Relaxed structures from a DFT study of an adlayer of atomic H on Al/Ni-terminated NiAl(110)

They can include metastable forms and reference structures, such as a clean host or a free molecule. Learned potentials proposed many of the starting structures, and made any amorphous part.

A slab (Al32HNi32), relaxed in rev-vdW-DF2 with the first 32 atoms held:
65
Lattice="9.9787 0 0 -3.3262 9.408 0 0 0 22.5" pbc="T T F"
Ni 0 0 6
Al 2.495 0 6
Ni 4.989 0 6
Al 7.484 0 6
Al -0.832 2.352 6
Ni 1.663 2.352 6
Al 4.158 2.352 6
Ni 6.652 2.352 6
Ni -1.663 4.704 6
Al 0.832 4.704 6
Ni 3.326 4.704 6
Al 5.821 4.704 6
Al -2.495 7.056 6
Ni 0 7.056 6
Al 2.495 7.056 6
Ni 4.989 7.056 6
Al 0.832 1.176 8.037
Ni 3.326 1.176 8.037
Al 5.821 1.176 8.037
Ni 8.316 1.176 8.037
Ni 0 3.528 8.037
Al 2.495 3.528 8.037
Ni 4.989 3.528 8.037
Al 7.484 3.528 8.037
Al -0.832 5.88 8.037
Ni 1.663 5.88 8.037
Al 4.158 5.88 8.037
Ni 6.653 5.88 8.037
Ni -1.663 8.232 8.037
Al 0.832 8.232 8.037
Ni 3.326 8.232 8.037
Al 5.821 8.232 8.037
Ni 5.005 0.001 10.041
Ni 1.661 2.349 10.031
Ni 6.657 2.337 10.041
Ni 3.328 4.707 10.031
Ni 8.315 4.698 10.034
Ni 0.006 7.059 10.034
Ni 4.995 7.067 10.04
Al 4.16 9.407 10.022
Ni 6.643 9.399 10.04
Al 2.498 0 10.053
Al 9.145 2.343 10.077
Al 4.15 2.358 10.055
Al 0.832 4.704 10.066
Al 5.822 4.701 10.053
Al -2.48 7.046 10.054
Al 2.502 7.061 10.076
Ni 8.268 1.117 12.015
Ni 3.306 1.177 11.979
Ni -0.001 3.521 11.988
Ni 4.982 3.547 11.979
Ni 1.669 5.883 11.988
Ni 6.66 5.859 11.979
Ni -1.641 8.231 11.979
Ni 3.366 8.296 12.015
Al 5.761 1.219 12.137
Al 5.888 8.185 12.135
Al 0.824 1.174 12.156
Al 2.489 3.532 12.164
Al 7.487 3.515 12.162
Al -0.822 5.873 12.164
Al 4.157 5.888 12.156
Al 0.845 8.234 12.162
H 4.394 9.241 12.968

A slab (Al32HNi32), relaxed in rev-vdW-DF2 with the first 32 atoms held:
65
Lattice="9.9787 0 0 -3.3262 9.408 0 0 0 22.5" pbc="T T F"
Ni 0 0 6
Al 2.495 0 6
Ni 4.989 0 6
Al 7.484 0 6
Al -0.832 2.352 6
Ni 1.663 2.352 6
Al 4.158 2.352 6
Ni 6.652 2.352 6
Ni -1.663 4.704 6
Al 0.832 4.704 6
Ni 3.326 4.704 6
Al 5.821 4.704 6
Al -2.495 7.056 6
Ni 0 7.056 6
Al 2.495 7.056 6
Ni 4.989 7.056 6
Al 0.832 1.176 8.037
Ni 3.326 1.176 8.037
Al 5.821 1.176 8.037
Ni 8.316 1.176 8.037
Ni 0 3.528 8.037
Al 2.495 3.528 8.037
Ni 4.989 3.528 8.037
Al 7.484 3.528 8.037
Al -0.832 5.88 8.037
Ni 1.663 5.88 8.037
Al 4.158 5.88 8.037
Ni 6.653 5.88 8.037
Ni -1.663 8.232 8.037
Al 0.832 8.232 8.037
Ni 3.326 8.232 8.037
Al 5.821 8.232 8.037
Ni 4.989 0 10.031
Ni 1.676 2.342 10.024
Ni 6.659 2.347 10.027
Ni 3.336 4.713 10.037
Ni 4.998 7.05 10.029
Ni 0.007 7.051 10.027
Ni 6.647 9.397 10.038
Al -0.821 2.34 10.067
Al 4.167 2.355 10.05
Ni -1.626 4.678 10.072
Al 0.847 4.697 10.067
Al 5.836 4.702 10.06
Al -2.488 7.042 10.06
Al 2.502 7.062 10.053
Al -0.831 9.398 10.051
Al 4.154 9.398 10.052
Ni 8.294 1.142 11.97
Ni 3.333 1.171 11.951
Ni 0.003 3.523 12.033
Ni 4.989 3.529 11.984
Ni 1.686 5.907 11.972
Ni 6.658 5.876 11.989
Ni -1.664 8.233 11.985
Ni 3.331 8.229 11.987
Al 0.836 1.168 12.146
Al 2.503 3.526 12.144
Al 5.817 1.172 12.163
Al 7.473 3.518 12.158
Al -0.826 5.893 12.159
Al 4.167 5.883 12.177
Al 0.834 8.236 12.163
Al 5.821 8.221 12.177
H 0.818 2.913 13.222

A slab (Al32H4Ni32), relaxed in rev-vdW-DF2 with the first 32 atoms held:
68
Lattice="9.9787 0 0 -3.3262 9.408 0 0 0 22.5" pbc="T T F"
Ni 0 0 6
Al 2.495 0 6
Ni 4.989 0 6
Al 7.484 0 6
Al -0.832 2.352 6
Ni 1.663 2.352 6
Al 4.158 2.352 6
Ni 6.652 2.352 6
Ni -1.663 4.704 6
Al 0.832 4.704 6
Ni 3.326 4.704 6
Al 5.821 4.704 6
Al -2.495 7.056 6
Ni 0 7.056 6
Al 2.495 7.056 6
Ni 4.989 7.056 6
Al 0.832 1.176 8.037
Ni 3.326 1.176 8.037
Al 5.821 1.176 8.037
Ni 8.316 1.176 8.037
Ni 0 3.528 8.037
Al 2.495 3.528 8.037
Ni 4.989 3.528 8.037
Al 7.484 3.528 8.037
Al -0.832 5.88 8.037
Ni 1.663 5.88 8.037
Al 4.158 5.88 8.037
Ni 6.653 5.88 8.037
Ni -1.663 8.232 8.037
Al 0.832 8.232 8.037
Ni 3.326 8.232 8.037
Al 5.821 8.232 8.037
Al 7.482 0.001 10.023
Al 0.83 4.705 10.023
Al 5.823 4.702 10.023
Al -0.829 9.407 10.023
Ni 0 0 10.059
Ni 4.989 0 10.072
Ni 1.663 2.352 10.059
Al 4.16 2.35 10.079
Ni 6.653 2.352 10.072
Al 9.145 2.353 10.079
Ni -1.663 4.704 10.073
Ni 3.326 4.704 10.059
Al -2.493 7.055 10.079
Ni 0 7.056 10.073
Al 2.493 7.057 10.079
Ni 4.99 7.056 10.059
Ni 3.276 1.102 12.021
Ni 8.263 1.104 12.021
Ni 0.05 3.601 12.021
Ni 5.042 3.599 12.021
Ni 1.611 5.808 12.021
Ni 6.602 5.806 12.021
Ni -1.611 8.303 12.021
Ni 3.376 8.305 12.021
Al 0.763 1.225 12.133
Al 5.754 1.223 12.149
Al 2.563 3.479 12.132
Al 7.551 3.481 12.149
Al -0.898 5.927 12.149
Al 4.089 5.928 12.132
Al 0.898 8.185 12.149
Al 5.889 8.183 12.132
H 2.244 0.177 12.992
H 1.079 4.529 12.992
H 5.57 4.881 12.992
H 4.408 9.231 12.991

A slab (Al32H4Ni32), relaxed in rev-vdW-DF2 with the first 32 atoms held:
68
Lattice="9.9787 0 0 -3.3262 9.408 0 0 0 22.5" pbc="T T F"
Ni 0 0 6
Al 2.495 0 6
Ni 4.989 0 6
Al 7.484 0 6
Al -0.832 2.352 6
Ni 1.663 2.352 6
Al 4.158 2.352 6
Ni 6.652 2.352 6
Ni -1.663 4.704 6
Al 0.832 4.704 6
Ni 3.326 4.704 6
Al 5.821 4.704 6
Al -2.495 7.056 6
Ni 0 7.056 6
Al 2.495 7.056 6
Ni 4.989 7.056 6
Al 0.832 1.176 8.037
Ni 3.326 1.176 8.037
Al 5.821 1.176 8.037
Ni 8.316 1.176 8.037
Ni 0 3.528 8.037
Al 2.495 3.528 8.037
Ni 4.989 3.528 8.037
Al 7.484 3.528 8.037
Al -0.832 5.88 8.037
Ni 1.663 5.88 8.037
Al 4.158 5.88 8.037
Ni 6.653 5.88 8.037
Ni -1.663 8.232 8.037
Al 0.832 8.232 8.037
Ni 3.326 8.232 8.037
Al 5.821 8.232 8.037
Al 0.841 4.697 10.02
Al 5.829 4.704 10.021
Al -0.829 9.401 10.021
Al 4.162 9.405 10.021
Al -0.821 2.345 10.08
Ni 1.677 2.345 10.072
Al 4.166 2.346 10.078
Ni 6.659 2.352 10.064
Ni -1.652 4.693 10.062
Ni 3.337 4.693 10.072
Ni 0.014 7.049 10.062
Al 2.505 7.049 10.08
Al -2.487 7.05 10.083
Ni 4.995 7.056 10.069
Ni -3.324 9.402 10.069
Ni 1.665 9.402 10.064
Ni 3.278 1.094 12.019
Ni 8.273 1.091 12.021
Ni 0.059 3.602 12.02
Ni 5.051 3.601 12.019
Ni 1.613 5.8 12.02
Ni 6.604 5.799 12.022
Ni -1.602 8.305 12.022
Ni 3.392 8.301 12.021
Al 0.77 1.214 12.14
Al 5.759 1.22 12.13
Al 2.577 3.47 12.146
Al 7.568 3.474 12.137
Al -0.889 5.921 12.132
Al 4.102 5.925 12.14
Al 0.91 8.17 12.137
Al 5.899 8.177 12.146
H 7.232 0.178 12.998
H 1.091 4.52 12.999
H 6.087 4.517 12.999
H -0.567 9.22 12.999

A slab (Al32H4Ni32), relaxed in rev-vdW-DF2 with the first 32 atoms held:
68
Lattice="9.9787 0 0 -3.3262 9.408 0 0 0 22.5" pbc="T T F"
Ni 0 0 6
Al 2.495 0 6
Ni 4.989 0 6
Al 7.484 0 6
Al -0.832 2.352 6
Ni 1.663 2.352 6
Al 4.158 2.352 6
Ni 6.652 2.352 6
Ni -1.663 4.704 6
Al 0.832 4.704 6
Ni 3.326 4.704 6
Al 5.821 4.704 6
Al -2.495 7.056 6
Ni 0 7.056 6
Al 2.495 7.056 6
Ni 4.989 7.056 6
Al 0.832 1.176 8.037
Ni 3.326 1.176 8.037
Al 5.821 1.176 8.037
Ni 8.316 1.176 8.037
Ni 0 3.528 8.037
Al 2.495 3.528 8.037
Ni 4.989 3.528 8.037
Al 7.484 3.528 8.037
Al -0.832 5.88 8.037
Ni 1.663 5.88 8.037
Al 4.158 5.88 8.037
Ni 6.653 5.88 8.037
Ni -1.663 8.232 8.037
Al 0.832 8.232 8.037
Ni 3.326 8.232 8.037
Al 5.821 8.232 8.037
Al 2.501 0.002 10.02
Al 7.491 0.002 10.02
Al 0.825 4.702 10.02
Al 5.815 4.702 10.02
Al -0.831 2.352 10.082
Ni 1.663 2.352 10.062
Al 4.158 2.352 10.082
Ni 6.653 2.352 10.062
Ni 3.317 4.709 10.066
Ni 8.307 4.709 10.066
Al -2.495 7.056 10.078
Ni 0 7.056 10.069
Al 2.495 7.056 10.078
Ni 4.989 7.056 10.069
Ni -3.317 9.403 10.066
Ni 1.673 9.403 10.066
Ni 3.269 1.104 12.021
Ni 8.258 1.104 12.021
Ni 0.058 3.599 12.021
Ni 5.047 3.6 12.021
Ni 1.612 5.801 12.018
Ni 6.602 5.801 12.018
Ni -1.612 8.311 12.018
Ni 3.377 8.311 12.018
Al 0.768 1.227 12.139
Al 5.757 1.228 12.139
Al 2.56 3.476 12.139
Al 7.549 3.476 12.139
Al -0.907 5.926 12.139
Al 4.082 5.926 12.139
Al 0.907 8.185 12.139
Al 5.896 8.185 12.139
H 0.568 4.888 12.996
H 5.556 4.888 12.996
H -0.567 9.224 12.996
H 4.422 9.224 12.996

A slab (Al32H4Ni32), relaxed in rev-vdW-DF2 with the first 32 atoms held:
68
Lattice="9.9787 0 0 -3.3262 9.408 0 0 0 22.5" pbc="T T F"
Ni 0 0 6
Al 2.495 0 6
Ni 4.989 0 6
Al 7.484 0 6
Al -0.832 2.352 6
Ni 1.663 2.352 6
Al 4.158 2.352 6
Ni 6.652 2.352 6
Ni -1.663 4.704 6
Al 0.832 4.704 6
Ni 3.326 4.704 6
Al 5.821 4.704 6
Al -2.495 7.056 6
Ni 0 7.056 6
Al 2.495 7.056 6
Ni 4.989 7.056 6
Al 0.832 1.176 8.037
Ni 3.326 1.176 8.037
Al 5.821 1.176 8.037
Ni 8.316 1.176 8.037
Ni 0 3.528 8.037
Al 2.495 3.528 8.037
Ni 4.989 3.528 8.037
Al 7.484 3.528 8.037
Al -0.832 5.88 8.037
Ni 1.663 5.88 8.037
Al 4.158 5.88 8.037
Ni 6.653 5.88 8.037
Ni -1.663 8.232 8.037
Al 0.832 8.232 8.037
Ni 3.326 8.232 8.037
Al 5.821 8.232 8.037
Al 0.843 4.696 10.021
Al 5.832 4.696 10.021
Al -0.82 9.4 10.021
Al 4.169 9.4 10.021
Al -0.814 2.34 10.08
Ni 1.683 2.345 10.067
Al 4.175 2.34 10.08
Ni 6.672 2.345 10.067
Ni -1.65 4.688 10.067
Ni 3.339 4.688 10.067
Al -2.477 7.044 10.08
Ni 0.019 7.049 10.067
Al 2.512 7.044 10.08
Ni 5.009 7.049 10.067
Ni -3.313 9.392 10.067
Ni 1.676 9.392 10.067
Ni 3.285 1.09 12.02
Ni 8.274 1.09 12.02
Ni 0.068 3.596 12.02
Ni 5.057 3.596 12.02
Ni 1.622 5.794 12.02
Ni 6.611 5.794 12.02
Ni -1.595 8.3 12.02
Ni 3.394 8.3 12.02
Al 0.783 1.21 12.133
Al 5.772 1.211 12.133
Al 2.585 3.464 12.145
Al 7.575 3.464 12.145
Al -0.88 5.915 12.133
Al 4.109 5.915 12.133
Al 0.922 8.168 12.145
Al 5.912 8.168 12.145
H 1.1 4.514 13
H 6.089 4.514 13
H -0.563 9.218 13
H 4.426 9.218 13

A slab (Al32H6Ni32), relaxed in rev-vdW-DF2 with the first 32 atoms held:
70
Lattice="9.9787 0 0 -3.3262 9.408 0 0 0 22.5" pbc="T T F"
Ni 0 0 6
Al 2.495 0 6
Ni 4.989 0 6
Al 7.484 0 6
Al -0.832 2.352 6
Ni 1.663 2.352 6
Al 4.158 2.352 6
Ni 6.652 2.352 6
Ni -1.663 4.704 6
Al 0.832 4.704 6
Ni 3.326 4.704 6
Al 5.821 4.704 6
Al -2.495 7.056 6
Ni 0 7.056 6
Al 2.495 7.056 6
Ni 4.989 7.056 6
Al 0.832 1.176 8.037
Ni 3.326 1.176 8.037
Al 5.821 1.176 8.037
Ni 8.316 1.176 8.037
Ni 0 3.528 8.037
Al 2.495 3.528 8.037
Ni 4.989 3.528 8.037
Al 7.484 3.528 8.037
Al -0.832 5.88 8.037
Ni 1.663 5.88 8.037
Al 4.158 5.88 8.037
Ni 6.653 5.88 8.037
Ni -1.663 8.232 8.037
Al 0.832 8.232 8.037
Ni 3.326 8.232 8.037
Al 5.821 8.232 8.037
Al 4.171 2.348 10.015
Al 0.842 4.696 10.047
Al -2.487 7.045 10.015
Al 4.168 9.4 10.047
Al -0.818 2.342 10.057
Ni 1.668 2.348 10.089
Ni 6.678 2.336 10.083
Ni -1.639 4.685 10.083
Ni 3.324 4.706 10.084
Al 5.831 4.697 10.076
Ni 0.018 7.045 10.087
Al 2.503 7.05 10.057
Ni 4.987 7.058 10.084
Ni -3.321 9.405 10.089
Al -0.821 9.401 10.073
Ni 1.68 9.395 10.087
Ni 3.38 1.232 12.028
Ni 4.955 3.461 12.03
Ni 6.704 5.934 12.03
Ni -1.698 8.162 12.028
Al 0.911 1.12 12.148
Al 5.851 1.162 12.102
Ni 8.335 1.183 12.084
Ni -0.001 3.507 12.084
Al 2.502 3.53 12.107
Al 7.44 3.559 12.144
Al 4.232 5.827 12.144
Al -0.809 5.856 12.102
Ni 1.682 5.887 12.083
Ni 3.325 8.211 12.083
Al 5.821 8.224 12.107
Al 0.782 8.267 12.146
H -0.589 2.18 12.996
H 4.391 2.188 13.007
H 1.037 4.561 12.987
H -2.263 6.889 13.007
H 2.268 7.216 13
H 4.362 9.261 12.988

A slab (Al32H6Ni32), relaxed in rev-vdW-DF2 with the first 32 atoms held:
70
Lattice="9.9787 0 0 -3.3262 9.408 0 0 0 22.5" pbc="T T F"
Ni 0 0 6
Al 2.495 0 6
Ni 4.989 0 6
Al 7.484 0 6
Al -0.832 2.352 6
Ni 1.663 2.352 6
Al 4.158 2.352 6
Ni 6.652 2.352 6
Ni -1.663 4.704 6
Al 0.832 4.704 6
Ni 3.326 4.704 6
Al 5.821 4.704 6
Al -2.495 7.056 6
Ni 0 7.056 6
Al 2.495 7.056 6
Ni 4.989 7.056 6
Al 0.832 1.176 8.037
Ni 3.326 1.176 8.037
Al 5.821 1.176 8.037
Ni 8.316 1.176 8.037
Ni 0 3.528 8.037
Al 2.495 3.528 8.037
Ni 4.989 3.528 8.037
Al 7.484 3.528 8.037
Al -0.832 5.88 8.037
Ni 1.663 5.88 8.037
Al 4.158 5.88 8.037
Ni 6.653 5.88 8.037
Ni -1.663 8.232 8.037
Al 0.832 8.232 8.037
Ni 3.326 8.232 8.037
Al 5.821 8.232 8.037
Al 0.88 4.694 10.031
Al 5.869 4.694 10.031
Al -2.465 7.037 10.038
Al 2.524 7.037 10.038
Al -0.834 9.384 10.032
Al 4.156 9.384 10.032
Al -0.805 2.332 10.092
Ni 1.691 2.339 10.085
Al 4.184 2.332 10.092
Ni 6.681 2.339 10.085
Ni -1.626 4.688 10.088
Ni 3.363 4.688 10.088
Ni 0.031 7.037 10.086
Ni 5.021 7.037 10.086
Ni -3.314 9.379 10.082
Ni 1.675 9.379 10.082
Ni 3.259 1.061 12.033
Ni 8.248 1.06 12.033
Ni 0.13 3.601 12.035
Ni 5.119 3.6 12.035
Al 0.771 1.2 12.144
Al 5.761 1.2 12.144
Al -0.779 5.86 12.099
Ni 1.713 5.868 12.08
Al 4.21 5.86 12.099
Ni 6.703 5.868 12.08
Ni -1.664 8.208 12.08
Al 0.855 8.204 12.104
Ni 3.326 8.208 12.08
Al 5.844 8.204 12.104
Al 2.63 3.446 12.156
Al 7.619 3.446 12.156
H 1.18 4.522 13.007
H 6.17 4.521 13.007
H -2.232 6.874 13.003
H 2.758 6.873 13.003
H -0.62 9.198 13.017
H 4.367 9.199 13.017

A slab (Al32H6Ni32), relaxed in rev-vdW-DF2 with the first 32 atoms held:
70
Lattice="9.9787 0 0 -3.3262 9.408 0 0 0 22.5" pbc="T T F"
Ni 0 0 6
Al 2.495 0 6
Ni 4.989 0 6
Al 7.484 0 6
Al -0.832 2.352 6
Ni 1.663 2.352 6
Al 4.158 2.352 6
Ni 6.652 2.352 6
Ni -1.663 4.704 6
Al 0.832 4.704 6
Ni 3.326 4.704 6
Al 5.821 4.704 6
Al -2.495 7.056 6
Ni 0 7.056 6
Al 2.495 7.056 6
Ni 4.989 7.056 6
Al 0.832 1.176 8.037
Ni 3.326 1.176 8.037
Al 5.821 1.176 8.037
Ni 8.316 1.176 8.037
Ni 0 3.528 8.037
Al 2.495 3.528 8.037
Ni 4.989 3.528 8.037
Al 7.484 3.528 8.037
Al -0.832 5.88 8.037
Ni 1.663 5.88 8.037
Al 4.158 5.88 8.037
Ni 6.653 5.88 8.037
Ni -1.663 8.232 8.037
Al 0.832 8.232 8.037
Ni 3.326 8.232 8.037
Al 5.821 8.232 8.037
Al 2.492 0.002 10.015
Al 9.144 2.354 10.047
Al 5.818 4.706 10.015
Al 2.492 7.058 10.047
Al 7.478 0.004 10.057
Ni 9.963 0.005 10.081
Ni 6.661 2.349 10.09
Ni 1.653 2.365 10.081
Al 4.158 2.352 10.075
Ni -1.658 4.697 10.091
Al 0.825 4.708 10.057
Ni 3.311 4.71 10.081
Al -2.494 7.056 10.075
Ni 0.009 7.054 10.091
Ni 4.98 7.069 10.081
Ni 1.669 9.401 10.09
Ni 3.281 1.113 12.03
Ni 5.033 3.59 12.03
Ni 6.607 5.817 12.03
Ni -1.619 8.295 12.03
Al 0.815 1.187 12.093
Al 5.755 1.222 12.146
Ni 8.305 1.161 12.083
Ni 0.011 3.542 12.082
Al 2.553 3.487 12.142
Al 7.492 3.522 12.115
Al -0.897 5.926 12.146
Ni 1.652 5.864 12.083
Al 4.141 5.891 12.093
Al 0.84 8.226 12.115
Ni 3.337 8.247 12.083
Al 5.879 8.19 12.142
H 2.262 0.164 13.006
H 8.959 2.484 12.988
H 1.065 4.538 13
H 5.589 4.868 13.006
H 2.309 7.187 12.988
H 4.395 9.24 13.001

A slab (Al32H6Ni32), relaxed in rev-vdW-DF2 with the first 32 atoms held:
70
Lattice="9.9787 0 0 -3.3262 9.408 0 0 0 22.5" pbc="T T F"
Ni 0 0 6
Al 2.495 0 6
Ni 4.989 0 6
Al 7.484 0 6
Al -0.832 2.352 6
Ni 1.663 2.352 6
Al 4.158 2.352 6
Ni 6.652 2.352 6
Ni -1.663 4.704 6
Al 0.832 4.704 6
Ni 3.326 4.704 6
Al 5.821 4.704 6
Al -2.495 7.056 6
Ni 0 7.056 6
Al 2.495 7.056 6
Ni 4.989 7.056 6
Al 0.832 1.176 8.037
Ni 3.326 1.176 8.037
Al 5.821 1.176 8.037
Ni 8.316 1.176 8.037
Ni 0 3.528 8.037
Al 2.495 3.528 8.037
Ni 4.989 3.528 8.037
Al 7.484 3.528 8.037
Al -0.832 5.88 8.037
Ni 1.663 5.88 8.037
Al 4.158 5.88 8.037
Ni 6.653 5.88 8.037
Ni -1.663 8.232 8.037
Al 0.832 8.232 8.037
Ni 3.326 8.232 8.037
Al 5.821 8.232 8.037
Al -0.814 2.34 10.014
Al 5.829 4.699 10.048
Al 2.512 7.044 10.014
Al -0.824 9.403 10.048
Ni 1.688 2.338 10.096
Al 4.168 2.345 10.059
Ni 6.656 2.35 10.072
Ni -1.66 4.701 10.072
Al 0.848 4.693 10.075
Ni 3.348 4.685 10.096
Al -2.485 7.049 10.059
Ni 5.014 7.042 10.096
Ni 0.004 7.054 10.072
Ni -3.305 9.389 10.096
Ni 1.666 9.405 10.072
Al 4.174 9.397 10.075
Ni 8.375 1.227 12.028
Ni -0.028 3.455 12.028
Ni 1.722 5.931 12.028
Ni 3.298 8.159 12.028
Al 5.901 1.119 12.123
Al 0.861 1.155 12.118
Ni 3.356 1.179 12.084
Ni 4.997 3.499 12.084
Al 7.49 3.524 12.082
Al -0.751 5.823 12.123
Al 4.187 5.859 12.118
Ni 6.682 5.883 12.084
Ni -1.656 8.203 12.084
Al 0.838 8.228 12.082
Al 2.45 3.56 12.16
Al 5.776 8.264 12.16
H 4.432 2.158 13.002
H 8.912 2.519 13.011
H 6.059 4.536 12.989
H -2.221 6.862 13.002
H 2.259 7.222 13.011
H -0.595 9.24 12.989

A slab (Al32H8Ni32), relaxed in rev-vdW-DF2 with the first 32 atoms held:
72
Lattice="9.9787 0 0 -3.3262 9.408 0 0 0 22.5" pbc="T T F"
Ni 0 0 6
Al 2.495 0 6
Ni 4.989 0 6
Al 7.484 0 6
Al -0.832 2.352 6
Ni 1.663 2.352 6
Al 4.158 2.352 6
Ni 6.652 2.352 6
Ni -1.663 4.704 6
Al 0.832 4.704 6
Ni 3.326 4.704 6
Al 5.821 4.704 6
Al -2.495 7.056 6
Ni 0 7.056 6
Al 2.495 7.056 6
Ni 4.989 7.056 6
Al 0.832 1.176 8.037
Ni 3.326 1.176 8.037
Al 5.821 1.176 8.037
Ni 8.316 1.176 8.037
Ni 0 3.528 8.037
Al 2.495 3.528 8.037
Ni 4.989 3.528 8.037
Al 7.484 3.528 8.037
Al -0.832 5.88 8.037
Ni 1.663 5.88 8.037
Al 4.158 5.88 8.037
Ni 6.653 5.88 8.037
Ni -1.663 8.232 8.037
Al 0.832 8.232 8.037
Ni 3.326 8.232 8.037
Al 5.821 8.232 8.037
Al -0.798 2.328 10.047
Al 4.191 2.329 10.047
Al 0.865 4.681 10.047
Al 5.854 4.68 10.047
Al -2.462 7.032 10.047
Al 2.528 7.032 10.047
Al -0.798 9.384 10.047
Al 4.191 9.384 10.047
Ni 1.697 2.328 10.104
Ni 6.687 2.328 10.104
Ni -1.629 4.68 10.104
Ni 3.361 4.68 10.103
Ni 0.034 7.032 10.103
Ni 5.024 7.032 10.104
Ni -3.292 9.384 10.104
Ni 1.697 9.384 10.104
Al 0.881 1.141 12.109
Ni 3.368 1.147 12.097
Al 5.87 1.141 12.109
Ni 8.357 1.147 12.097
Ni 0.041 3.499 12.097
Al 2.544 3.493 12.109
Ni 5.031 3.499 12.097
Al 7.534 3.493 12.109
Al -0.782 5.845 12.109
Al 4.207 5.845 12.109
Ni 1.705 5.851 12.097
Ni 6.694 5.851 12.097
Ni -1.621 8.203 12.097
Al 0.881 8.197 12.109
Ni 3.368 8.203 12.097
Al 5.87 8.197 12.109
H -0.574 2.17 13.013
H 4.415 2.17 13.013
H 1.089 4.522 13.013
H 6.078 4.522 13.013
H -2.237 6.874 13.013
H 2.752 6.874 13.013
H -0.574 9.226 13.013
H 4.415 9.226 13.013

A slab (Al32H8Ni32), relaxed in rev-vdW-DF2 with the first 32 atoms held:
72
Lattice="9.9787 0 0 -3.3262 9.408 0 0 0 22.5" pbc="T T F"
Ni 0 0 6
Al 2.495 0 6
Ni 4.989 0 6
Al 7.484 0 6
Al -0.832 2.352 6
Ni 1.663 2.352 6
Al 4.158 2.352 6
Ni 6.652 2.352 6
Ni -1.663 4.704 6
Al 0.832 4.704 6
Ni 3.326 4.704 6
Al 5.821 4.704 6
Al -2.495 7.056 6
Ni 0 7.056 6
Al 2.495 7.056 6
Ni 4.989 7.056 6
Al 0.832 1.176 8.037
Ni 3.326 1.176 8.037
Al 5.821 1.176 8.037
Ni 8.316 1.176 8.037
Ni 0 3.528 8.037
Al 2.495 3.528 8.037
Ni 4.989 3.528 8.037
Al 7.484 3.528 8.037
Al -0.832 5.88 8.037
Ni 1.663 5.88 8.037
Al 4.158 5.88 8.037
Ni 6.653 5.88 8.037
Ni -1.663 8.232 8.037
Al 0.832 8.232 8.037
Ni 3.326 8.232 8.037
Al 5.821 8.232 8.037
Al 4.174 2.341 10.047
Al -0.826 2.354 10.048
Al 0.839 4.699 10.049
Al 5.837 4.694 10.047
Al -2.486 7.05 10.047
Al 2.495 7.05 10.048
Al -0.816 9.396 10.047
Al 4.164 9.404 10.046
Ni 0.008 0 10.094
Ni 1.675 2.34 10.086
Ni 6.663 2.341 10.121
Ni -1.653 4.704 10.113
Ni 3.342 4.697 10.086
Ni 0.004 7.047 10.113
Ni 4.992 7.048 10.094
Ni 1.677 9.402 10.121
Al 0.851 1.172 12.088
Ni 3.336 1.169 12.095
Al 5.838 1.164 12.132
Ni 8.334 1.164 12.099
Ni 0.018 3.518 12.099
Al 2.513 3.515 12.082
Ni 5 3.522 12.095
Al 7.504 3.523 12.123
Al -0.819 5.871 12.131
Ni 1.679 5.867 12.099
Al 4.169 5.863 12.088
Ni 6.662 5.874 12.099
Ni -1.654 8.225 12.099
Al 0.843 8.215 12.123
Ni 3.344 8.219 12.099
Al 5.834 8.223 12.081
H 2.269 0.161 13.017
H -0.58 2.177 13.016
H 4.376 2.198 13.018
H 1.073 4.533 13.013
H 5.594 4.863 13.017
H 2.744 6.877 13.016
H 7.256 7.217 13.016
H 4.413 9.227 13.017

A slab (Al32H8Ni32), relaxed in rev-vdW-DF2 with the first 32 atoms held:
72
Lattice="9.9787 0 0 -3.3262 9.408 0 0 0 22.5" pbc="T T F"
Ni 0 0 6
Al 2.495 0 6
Ni 4.989 0 6
Al 7.484 0 6
Al -0.832 2.352 6
Ni 1.663 2.352 6
Al 4.158 2.352 6
Ni 6.652 2.352 6
Ni -1.663 4.704 6
Al 0.832 4.704 6
Ni 3.326 4.704 6
Al 5.821 4.704 6
Al -2.495 7.056 6
Ni 0 7.056 6
Al 2.495 7.056 6
Ni 4.989 7.056 6
Al 0.832 1.176 8.037
Ni 3.326 1.176 8.037
Al 5.821 1.176 8.037
Ni 8.316 1.176 8.037
Ni 0 3.528 8.037
Al 2.495 3.528 8.037
Ni 4.989 3.528 8.037
Al 7.484 3.528 8.037
Al -0.832 5.88 8.037
Ni 1.663 5.88 8.037
Al 4.158 5.88 8.037
Ni 6.653 5.88 8.037
Ni -1.663 8.232 8.037
Al 0.832 8.232 8.037
Ni 3.326 8.232 8.037
Al 5.821 8.232 8.037
Al -0.821 2.344 10.049
Al 4.166 2.346 10.047
Al 0.838 4.695 10.047
Al 5.822 4.703 10.046
Al 2.506 7.048 10.046
Al -2.486 7.05 10.047
Al -0.824 9.403 10.047
Al 4.169 9.406 10.047
Ni 1.676 2.346 10.105
Ni 6.66 2.353 10.096
Ni -1.661 4.697 10.096
Ni 3.329 4.696 10.111
Ni 0.014 7.05 10.103
Ni 4.998 7.056 10.111
Ni -3.317 9.398 10.105
Ni 1.673 9.397 10.103
Al 0.847 1.165 12.111
Ni 3.339 1.169 12.099
Al 5.837 1.174 12.098
Ni 8.325 1.17 12.098
Ni 0.009 3.521 12.098
Al 2.503 3.515 12.118
Ni 5 3.52 12.096
Al 7.494 3.521 12.105
Al -0.824 5.865 12.098
Ni 1.671 5.874 12.098
Al 4.168 5.873 12.11
Ni 6.663 5.872 12.096
Ni -1.652 8.223 12.099
Al 0.845 8.222 12.102
Ni 3.335 8.227 12.098
Al 5.836 8.229 12.118
H 4.392 2.19 13.015
H 8.936 2.501 13.015
H 1.057 4.543 13.018
H 5.615 4.85 13.016
H -2.264 6.889 13.015
H 2.268 7.216 13.021
H -0.594 9.24 13.016
H 4.385 9.25 13.018
